Relaxed crystal structures

RbBiF4 (P4/mmm), relaxed in r2SCAN:
{"group": "P4/mmm", "cell": {"a": 3.997, "c": 6.569}, "sites": [["Rb", "1a", 0, 0, 0], ["Bi", "1d", 0.5, 0.5, 0.5], ["F", "4i", 0, 0.5, 0.3004]]}

BaPbF4 (P4/mmm), relaxed in r2SCAN:
{"group": "P4/mmm", "cell": {"a": 4.283, "c": 6.056}, "sites": [["Ba", "1a", 0, 0, 0], ["Pb", "1d", 0.5, 0.5, 0.5], ["F", "4i", 0, 0.5, 0.2601]]}

BaLaF4 (P4/mmm), relaxed in r2SCAN:
{"group": "P4/mmm", "cell": {"a": 4.198, "c": 6.321}, "sites": [["Ba", "1a", 0, 0, 0], ["La", "1d", 0.5, 0.5, 0.5], ["F", "4i", 0, 0.5, 0.2948]]}

TlBiF4 (P4/mmm), relaxed in r2SCAN:
{"group": "P4/mmm", "cell": {"a": 3.989, "c": 6.632}, "sites": [["Tl", "1a", 0, 0, 0], ["Bi", "1d", 0.5, 0.5, 0.5], ["F", "4i", 0, 0.5, 0.3023]]}

BaPbF4 (R-3m), relaxed in r2SCAN:
{"group": "R-3m", "cell": {"a": 4.295, "c": 20.871}, "sites": [["Ba", "3a", 0, 0, 0], ["Pb", "3b", 0, 0, 0.5], ["F", "6c", 0, 0, 0.1287], ["F", "6c", 0, 0, 0.3781]]}

BaSnF4 (P4/mmm), relaxed in r2SCAN:
{"group": "P4/mmm", "cell": {"a": 4.248, "c": 6.006}, "sites": [["Ba", "1a", 0, 0, 0], ["Sn", "1d", 0.5, 0.5, 0.5], ["F", "4i", 0, 0.5, 0.2645]]}
